Relaxed crystal structures

Hf7Zr8ReO32 (I-42m), relaxed in r2SCAN:
{"group": "I-42m", "cell": {"a": 10.142, "c": 10.352}, "sites": [["Hf", "2a", 0, 0, 0], ["Hf", "4c", 0, 0.5, 0], ["Hf", "8i", 0.2488, 0.2488, 0.4998], ["Zr", "16j", 0.0014, 0.2488, 0.2498], ["Re", "2b", 0, 0, 0.5], ["O", "8i", 0.1186, 0.1186, 0.599], ["O", "8i", 0.1225, 0.1225, 0.1006], ["O", "8i", 0.1291, 0.1291, 0.8507], ["O", "8i", 0.1316, 0.1316, 0.3546], ["O", "16j", 0.1203, 0.3767, 0.9001], ["O", "16j", 0.1304, 0.3666, 0.6494]]}

CoHf7Zr8O32 (I-42m), relaxed in r2SCAN:
{"group": "I-42m", "cell": {"a": 10.141, "c": 10.476}, "sites": [["Co", "2a", 0, 0, 0], ["Hf", "2b", 0, 0, 0.5], ["Hf", "4c", 0, 0.5, 0], ["Hf", "8i", 0.2415, 0.2415, 0.0008], ["Zr", "16j", 0.0081, 0.2507, 0.2585], ["O", "8i", 0.1094, 0.1094, 0.9111], ["O", "8i", 0.1146, 0.1146, 0.6592], ["O", "8i", 0.1292, 0.1292, 0.4108], ["O", "8i", 0.1467, 0.1467, 0.1606], ["O", "16j", 0.1128, 0.3686, 0.5982], ["O", "16j", 0.1227, 0.3596, 0.8517]]}

FeHf7Zr8O32 (I-42m), relaxed in r2SCAN:
{"group": "I-42m", "cell": {"a": 10.153, "c": 10.478}, "sites": [["Fe", "2a", 0, 0, 0], ["Hf", "2b", 0, 0, 0.5], ["Hf", "4c", 0, 0.5, 0], ["Hf", "8i", 0.2429, 0.2429, 0.0032], ["Zr", "16j", 0.0082, 0.2519, 0.2577], ["O", "8i", 0.1114, 0.1114, 0.9186], ["O", "8i", 0.1161, 0.1161, 0.6622], ["O", "8i", 0.1283, 0.1283, 0.4119], ["O", "8i", 0.1464, 0.1464, 0.1628], ["O", "16j", 0.1132, 0.3698, 0.5993], ["O", "16j", 0.1232, 0.3602, 0.8525]]}

CuHf7Zr8O32 (I-42m), relaxed in r2SCAN:
{"group": "I-42m", "cell": {"a": 10.215, "c": 10.175}, "sites": [["Cu", "2a", 0, 0, 0], ["Hf", "2b", 0, 0, 0.5], ["Hf", "4c", 0, 0.5, 0], ["Hf", "8i", 0.2487, 0.2487, 0.4953], ["Zr", "16j", 0.0047, 0.2501, 0.7505], ["O", "8i", 0.1053, 0.1053, 0.1072], ["O", "8i", 0.1153, 0.1153, 0.6093], ["O", "8i", 0.138, 0.138, 0.3557], ["O", "8i", 0.151, 0.151, 0.8518], ["O", "16j", 0.1071, 0.3848, 0.3825], ["O", "16j", 0.138, 0.3526, 0.135]]}

CrHf7Zr8O32 (I-42m), relaxed in r2SCAN:
{"group": "I-42m", "cell": {"a": 10.21, "c": 10.161}, "sites": [["Cr", "2a", 0, 0, 0], ["Hf", "2b", 0, 0, 0.5], ["Hf", "4c", 0, 0.5, 0], ["Hf", "8i", 0.2486, 0.2486, 0.4958], ["Zr", "16j", 0.0042, 0.25, 0.7507], ["O", "8i", 0.1018, 0.1018, 0.1047], ["O", "8i", 0.1148, 0.1148, 0.6104], ["O", "8i", 0.1386, 0.1386, 0.356], ["O", "8i", 0.1497, 0.1497, 0.8536], ["O", "16j", 0.1076, 0.3852, 0.3825], ["O", "16j", 0.1386, 0.3528, 0.1353]]}

MnHf7Zr8O32 (Fmm2), relaxed in r2SCAN:
{"group": "Fmm2", "cell": {"a": 14.114, "b": 14.541, "c": 10.507}, "sites": [["Mn", "4a", 0, 0, 0], ["Hf", "4a", 0, 0, 0.4585], ["Hf", "8b", 0.25, 0.25, 0.4777], ["Hf", "8c", 0, 0.2482, 0.9555], ["Hf", "8d", 0.2332, 0, 0.9554], ["Zr", "16e", 0.1197, 0.1246, 0.7038], ["Zr", "16e", 0.1306, 0.1238, 0.2193], ["O", "8c", 0, 0.1171, 0.3032], ["O", "8c", 0, 0.125, 0.046], ["O", "8c", 0, 0.1276, 0.5511], ["O", "8c", 0, 0.1577, 0.7962], ["O", "8d", 0.0977, 0, 0.8771], ["O", "8d", 0.1123, 0, 0.6189], ["O", "8d", 0.1157, 0, 0.1161], ["O", "8d", 0.1313, 0, 0.3698], ["O", "16e", 0.1293, 0.2474, 0.1172], ["O", "16e", 0.1319, 0.2341, 0.3698], ["O", "16e", 0.2384, 0.1122, 0.812], ["O", "16e", 0.2493, 0.1207, 0.0624]]}

Hf7Zr8WO32 (I-42m), relaxed in r2SCAN:
{"group": "I-42m", "cell": {"a": 10.14, "c": 10.379}, "sites": [["Hf", "2a", 0, 0, 0], ["Hf", "4c", 0, 0.5, 0], ["Hf", "8i", 0.2488, 0.2488, 0.4994], ["Zr", "16j", 0.0008, 0.249, 0.7501], ["W", "2b", 0, 0, 0.5], ["O", "8i", 0.1207, 0.1207, 0.4003], ["O", "8i", 0.1237, 0.1237, 0.9002], ["O", "8i", 0.1273, 0.1273, 0.1494], ["O", "8i", 0.1284, 0.1284, 0.6463], ["O", "16j", 0.1224, 0.3759, 0.0985], ["O", "16j", 0.1283, 0.3699, 0.3495]]}

CrHf7Zr8O32 (I-42m), relaxed in PBE0:
{"group": "I-42m", "cell": {"a": 10.151, "c": 10.212}, "sites": [["Cr", "2a", 0, 0, 0], ["Hf", "2b", 0, 0, 0.5], ["Hf", "4c", 0, 0.5, 0], ["Hf", "8i", 0.2495, 0.2495, 0.0042], ["Zr", "16j", 0.0046, 0.2503, 0.2511], ["O", "8i", 0.1045, 0.1045, 0.9013], ["O", "8i", 0.1184, 0.1184, 0.3954], ["O", "8i", 0.1351, 0.1351, 0.6479], ["O", "8i", 0.1475, 0.1475, 0.1511], ["O", "16j", 0.111, 0.3813, 0.6116], ["O", "16j", 0.1354, 0.3554, 0.8601]]}
